Relaxed structures: P6422 TaSi2(10-10) on Pnma YF3(111)

2 cells of TaSi2(10-10) on 1 of YF3(111), with [1-213] along [10-1]; the film is strained by +0.2% and −4.9% in the plane and +1.2% along its normal. The learned potential PET-MAD placed the film on the substrate, for up to three pairs of terminations. DFT then relaxed up to 6 Å on each side of the interface, with the rest of the substrate held and the rest of the film rigid, and the same atoms of each slab alone.

The interface (72 F, 36 Si, 18 Ta and 24 Y atoms), relaxed in r2SCAN+rVV10:
150
Lattice="7.7075 0 0 2.4434 7.7188 0 0 0 46.08" pbc="T T F"
F 3.552 3.007 7.063
F 8.064 5.267 7.329
F 5.989 7.612 7.632
F 1.348 1.551 7.656
Y 1.575 3.658 8.105
F 3.412 5.198 8.131
F 9.597 7.419 8.231
Y 4.971 3.545 8.593
Y 4.04 7.314 8.742
F 7.195 3.179 8.883
F 5.757 5.55 8.952
Y 7.6 6.913 8.972
F 5.394 1.487 9.341
F 3.032 2.949 9.676
F 8.951 5.172 9.742
F 3.292 0.2 10.177
F 0.926 1.131 10.26
F 5.357 3.683 10.758
F 3.666 6.117 10.778
F 8.897 7.484 10.894
Y 6.758 1.968 11.249
F 7.04 5.761 11.412
F 8.596 3.321 11.451
Y 2.607 1.795 11.664
Y 9.205 5.488 11.982
F 3.212 3.951 12.166
F 4.796 1.478 12.276
Y 5.076 5.282 12.399
F 5.333 7.52 12.72
F 0.525 1.186 12.831
F 6.507 3.548 12.935
F 3.228 6.203 13.375
F 8.611 7.128 13.468
F 2.889 2.064 13.908
F 8.871 4.426 14.012
F 6.507 5.811 14.122
Y 4.319 0.346 14.433
F 4.601 4.142 14.553
F 6.168 1.672 14.655
Y 0.159 0.137 14.83
Y 6.793 3.808 15.189
F 0.785 2.274 15.364
F 4.795 7.522 15.466
Y 2.634 3.6 15.586
F 2.889 5.854 15.896
F 8.233 7.239 16.007
F 4.064 1.882 16.111
F 8.492 4.536 16.551
F 6.168 5.462 16.644
F 0.446 0.398 17.083
F 6.427 2.759 17.188
F 4.064 4.144 17.298
Y 4.319 6.398 17.608
F 2.158 2.476 17.728
F 3.725 0.005 17.831
Y 7.867 6.19 18.006
Y 4.35 2.142 18.364
F 6.049 0.608 18.54
F 2.352 5.856 18.642
Y 7.898 1.934 18.762
F 8.153 4.188 19.072
F 5.79 5.572 19.182
F 1.62 0.215 19.287
F 6.049 2.87 19.727
F 3.725 3.795 19.819
F 8.153 6.45 20.259
F 3.984 1.093 20.364
F 1.609 2.478 20.481
Y 1.871 4.731 20.791
F 7.419 0.792 20.932
F 3.722 6.047 20.998
Y 5.424 4.514 21.19
Y 1.901 0.478 21.533
F 6.043 6.662 21.721
F 7.621 4.196 21.83
Y 5.447 0.271 21.948
F 5.759 2.503 22.245
F 3.318 3.9 22.39
F 9.283 6.268 22.469
F 3.6 1.22 22.854
F 1.257 2.091 23.053
F 5.708 4.797 23.424
F 3.897 7.08 23.457
F 6.812 0.807 23.819
Y 7.117 3.062 24.014
F 7.394 6.822 24.108
F 8.938 4.397 24.255
Y 3.021 2.802 24.403
Y 9.557 6.498 24.719
F 5.135 2.668 24.876
F 3.527 4.979 24.994
Y 5.367 6.387 25.023
F 3.197 0.798 25.291
F 1.054 2.326 25.631
F 6.746 4.6 25.726
F 3.488 7.448 25.913
Ta 1.333 1.225 27.495
Ta 6.606 5.165 27.74
Si 8.831 6.386 27.684
Si 6.638 1.035 28.12
Si 3.623 1.839 28.183
Si 4.182 4.879 28.158
Si 5.148 7.107 28.664
Si 7.749 3.121 28.785
Ta 5.39 2.962 29.649
Ta 2.364 3.685 29.612
Ta 2.801 6.839 29.638
Ta 7.447 7.471 29.675
Si 1.38 1.352 30.287
Si 6.447 5.222 30.387
Si 6.754 1.007 31.026
Si 3.656 1.729 31.021
Si 4.111 4.889 31.018
Si 8.771 5.577 31.014
Ta 7.755 3.283 31.638
Ta 5.122 7.159 31.654
Si 2.445 3.584 32.348
Si 5.35 3.027 32.357
Si 2.714 6.888 32.354
Si 7.529 7.431 32.364
Si 1.361 1.374 32.957
Si 6.444 5.226 32.967
Ta 6.702 1.057 33.794
Ta 3.734 1.684 33.791
Ta 4.07 4.917 33.794
Ta 8.809 5.543 33.791
Si 7.759 3.301 34.525
Si 5.127 7.16 34.525
Si 5.42 2.983 35.203
Si 2.386 3.62 35.208
Si 2.787 6.842 35.203
Si 7.462 7.479 35.208
Ta 1.364 1.37 35.82
Ta 6.439 5.229 35.82
Si 6.659 1.154 36.502
Si 3.777 1.585 36.504
Si 4.027 5.014 36.502
Si 8.852 5.444 36.504
Si 7.757 3.299 37.3
Si 5.125 7.158 37.3
Ta 5.327 3.04 37.913
Ta 2.478 3.562 37.917
Ta 2.695 6.899 37.913
Ta 7.553 7.422 37.917
Si 1.367 1.367 38.645
Si 6.442 5.226 38.645
Si 3.684 1.397 39.206
Si 6.759 1.356 39.202
Si 4.127 5.215 39.202
Si 8.759 5.256 39.206

The strained slab of P6422 TaSi2(10-10) alone (36 Si and 18 Ta atoms), relaxed in r2SCAN+rVV10:
54
Lattice="7.7075 0 0 2.4434 7.7188 0 0 0 25.6" pbc="T T F"
Ta 1.831 1.387 7.061
Ta 6.906 5.247 7.061
Si 7.117 1.083 7.423
Si 4.251 1.698 7.419
Si 4.484 4.941 7.422
Si 9.327 5.556 7.42
Si 8.221 3.316 8.096
Si 5.589 7.176 8.097
Ta 5.847 3.058 8.913
Ta 2.888 3.575 8.912
Ta 3.215 6.918 8.913
Ta 7.963 7.435 8.912
Si 1.829 1.388 9.699
Si 6.905 5.247 9.699
Si 7.188 1.068 10.315
Si 4.179 1.706 10.314
Si 4.556 4.927 10.315
Si 9.254 5.566 10.314
Ta 8.221 3.317 10.992
Ta 5.589 7.177 10.991
Si 5.807 3.055 11.646
Si 2.927 3.58 11.646
Si 3.175 6.914 11.646
Si 8.002 7.439 11.646
Si 1.829 1.387 12.294
Si 6.904 5.247 12.294
Ta 7.167 1.074 13.095
Ta 4.199 1.701 13.091
Ta 4.535 4.934 13.095
Ta 9.274 5.56 13.091
Si 8.223 3.318 13.825
Si 5.591 7.177 13.825
Si 5.884 2.999 14.504
Si 2.851 3.637 14.508
Si 3.252 6.859 14.504
Si 7.926 7.496 14.508
Ta 1.829 1.386 15.12
Ta 6.904 5.246 15.12
Si 7.124 1.171 15.803
Si 4.242 1.602 15.804
Si 4.492 5.03 15.803
Si 9.317 5.461 15.804
Si 8.222 3.315 16.601
Si 5.59 7.175 16.601
Ta 5.792 3.057 17.214
Ta 2.943 3.579 17.218
Ta 3.16 6.916 17.214
Ta 8.018 7.439 17.218
Si 1.831 1.384 17.945
Si 6.907 5.243 17.945
Si 4.149 1.413 18.506
Si 7.224 1.372 18.503
Si 4.592 5.232 18.503
Si 9.224 5.273 18.506

The interface (72 F, 36 Si, 18 Ta and 24 Y atoms), relaxed in r2SCAN+rVV10:
150
Lattice="7.7075 0 0 2.4434 7.7188 0 0 0 46.08" pbc="T T F"
F 3.552 3.007 7.07
F 8.064 5.267 7.336
F 5.989 7.612 7.639
F 1.348 1.551 7.663
Y 1.575 3.658 8.112
F 3.412 5.198 8.138
F 9.597 7.419 8.238
Y 4.971 3.545 8.6
Y 4.04 7.314 8.749
F 7.195 3.179 8.89
F 5.757 5.55 8.959
Y 7.6 6.913 8.979
F 5.394 1.487 9.348
F 3.032 2.949 9.683
F 8.951 5.172 9.749
F 3.292 0.2 10.184
F 0.926 1.131 10.267
F 5.357 3.683 10.765
F 3.666 6.117 10.785
F 8.897 7.484 10.901
Y 6.758 1.968 11.256
F 7.04 5.761 11.419
F 8.596 3.321 11.458
Y 2.607 1.795 11.671
Y 9.205 5.488 11.989
F 3.212 3.951 12.173
F 4.796 1.478 12.283
Y 5.076 5.282 12.406
F 5.333 7.52 12.727
F 0.525 1.186 12.838
F 6.507 3.548 12.942
F 3.228 6.203 13.382
F 8.611 7.128 13.475
F 2.889 2.064 13.915
F 8.871 4.426 14.019
F 6.507 5.811 14.129
Y 4.319 0.346 14.44
F 4.601 4.142 14.56
F 6.168 1.672 14.662
Y 0.159 0.137 14.837
Y 6.793 3.808 15.196
F 0.785 2.274 15.371
F 4.795 7.522 15.473
Y 2.634 3.6 15.593
F 2.889 5.854 15.903
F 8.233 7.239 16.014
F 4.064 1.882 16.118
F 8.492 4.536 16.558
F 6.168 5.462 16.651
F 0.446 0.398 17.09
F 6.427 2.759 17.195
F 4.064 4.144 17.305
Y 4.319 6.398 17.615
F 2.158 2.476 17.735
F 3.725 0.005 17.838
Y 7.867 6.19 18.013
Y 4.35 2.142 18.371
F 6.049 0.608 18.546
F 2.352 5.856 18.649
Y 7.898 1.934 18.769
F 8.153 4.188 19.079
F 5.79 5.572 19.189
F 1.62 0.215 19.294
F 6.049 2.87 19.734
F 3.725 3.795 19.826
F 8.153 6.45 20.266
F 3.984 1.093 20.371
F 1.627 2.477 20.456
Y 1.878 4.723 20.796
F 7.421 0.806 20.935
F 3.721 6.057 21.019
Y 5.412 4.523 21.209
Y 1.903 0.489 21.546
F 6.027 6.659 21.712
F 7.611 4.215 21.823
Y 5.431 0.272 21.927
F 5.729 2.507 22.21
F 3.325 3.942 22.432
F 9.345 6.285 22.466
F 3.587 1.194 22.888
F 1.27 2.161 22.941
F 5.77 4.828 23.503
F 3.945 7.151 23.588
F 6.814 0.785 23.754
Y 7.115 3.021 23.954
F 7.419 6.801 23.988
F 8.916 4.478 24.316
Y 2.936 2.8 24.48
Y 9.597 6.523 24.673
F 5.093 2.626 24.819
F 3.613 5.081 25.068
Y 5.533 6.41 25.094
F 3.153 0.807 25.366
F 0.835 2.249 25.383
F 6.699 4.291 25.92
F 3.455 7.432 26.14
Si 7.636 7.112 27.367
Si 2.456 3.386 27.563
Si 6.675 3.993 27.661
Si 1.454 0.026 27.822
Si 5.879 1.677 28.136
Si 3.268 5.484 28.386
Ta 5.65 5.979 28.948
Ta 3.479 1.327 28.961
Ta 8.266 2.114 29.023
Ta 8.588 5.179 29.031
Si 4.569 3.636 29.538
Si 9.65 7.481 29.541
Si 2.287 3.307 30.403
Si 6.868 4.017 30.436
Si 7.357 7.159 30.374
Si 1.794 0.151 30.458
Ta 5.899 1.715 30.962
Ta 3.263 5.576 31.072
Si 3.512 1.455 31.694
Si 8.29 2.004 31.706
Si 8.569 5.326 31.708
Si 5.669 5.858 31.694
Si 4.583 3.645 32.298
Si 9.647 7.527 32.301
Ta 1.869 0.112 33.148
Ta 6.944 3.971 33.148
Ta 2.206 3.345 33.151
Ta 7.281 7.204 33.151
Si 5.893 1.729 33.875
Si 3.261 5.589 33.875
Si 3.55 1.388 34.573
Si 8.233 2.071 34.576
Si 8.626 5.247 34.573
Si 5.601 5.931 34.576
Ta 4.574 3.658 35.163
Ta 9.649 7.517 35.163
Si 1.88 0.06 35.912
Si 2.195 3.393 35.913
Si 6.955 3.92 35.912
Si 7.271 7.253 35.913
Si 5.892 1.728 36.436
Si 3.259 5.587 36.436
Ta 3.536 1.409 37.292
Ta 8.246 2.048 37.296
Ta 8.612 5.269 37.292
Ta 5.614 5.908 37.296
Si 4.58 3.654 38.055
Si 9.655 7.513 38.055
Si 1.936 0.075 38.821
Si 2.15 3.383 38.813
Si 7.011 3.934 38.821
Si 7.225 7.243 38.813
Ta 5.897 1.728 39.069
Ta 3.265 5.588 39.069

The strained slab of P6422 TaSi2(10-10) alone (36 Si and 18 Ta atoms), relaxed in r2SCAN+rVV10:
54
Lattice="7.7075 0 0 2.4434 7.7188 0 0 0 25.6" pbc="T T F"
Si 1.524 0.073 7.056
Si 2.447 3.421 7.058
Si 6.599 3.932 7.056
Si 7.523 7.281 7.058
Si 5.838 1.748 7.598
Si 3.206 5.607 7.598
Ta 3.461 1.374 8.347
Ta 8.216 2.119 8.347
Ta 8.537 5.234 8.347
Ta 5.584 5.978 8.347
Si 4.522 3.677 8.928
Si 9.597 7.536 8.928
Si 1.75 0.158 9.755
Si 2.219 3.336 9.756
Si 6.826 4.017 9.755
Si 7.294 7.195 9.756
Ta 5.838 1.747 10.399
Ta 3.206 5.607 10.399
Si 3.438 1.488 11.059
Si 8.239 2.006 11.059
Si 8.513 5.348 11.059
Si 5.606 5.865 11.059
Si 4.521 3.676 11.68
Si 9.597 7.536 11.68
Ta 1.815 0.13 12.513
Ta 2.152 3.363 12.516
Ta 6.891 3.989 12.513
Ta 7.228 7.222 12.516
Si 5.84 1.748 13.24
Si 3.207 5.607 13.24
Si 3.497 1.406 13.938
Si 8.179 2.089 13.941
Si 8.572 5.265 13.938
Si 5.547 5.949 13.941
Ta 4.521 3.676 14.529
Ta 9.596 7.535 14.529
Si 1.826 0.079 15.277
Si 2.142 3.411 15.278
Si 6.902 3.938 15.277
Si 7.217 7.271 15.278
Si 5.838 1.746 15.801
Si 3.206 5.605 15.801
Ta 3.483 1.427 16.657
Ta 8.193 2.066 16.661
Ta 8.558 5.287 16.657
Ta 5.561 5.926 16.661
Si 4.527 3.672 17.42
Si 9.602 7.532 17.42
Si 1.882 0.093 18.186
Si 2.096 3.401 18.178
Si 6.958 3.953 18.186
Si 7.172 7.261 18.178
Ta 5.843 1.746 18.434
Ta 3.211 5.606 18.434
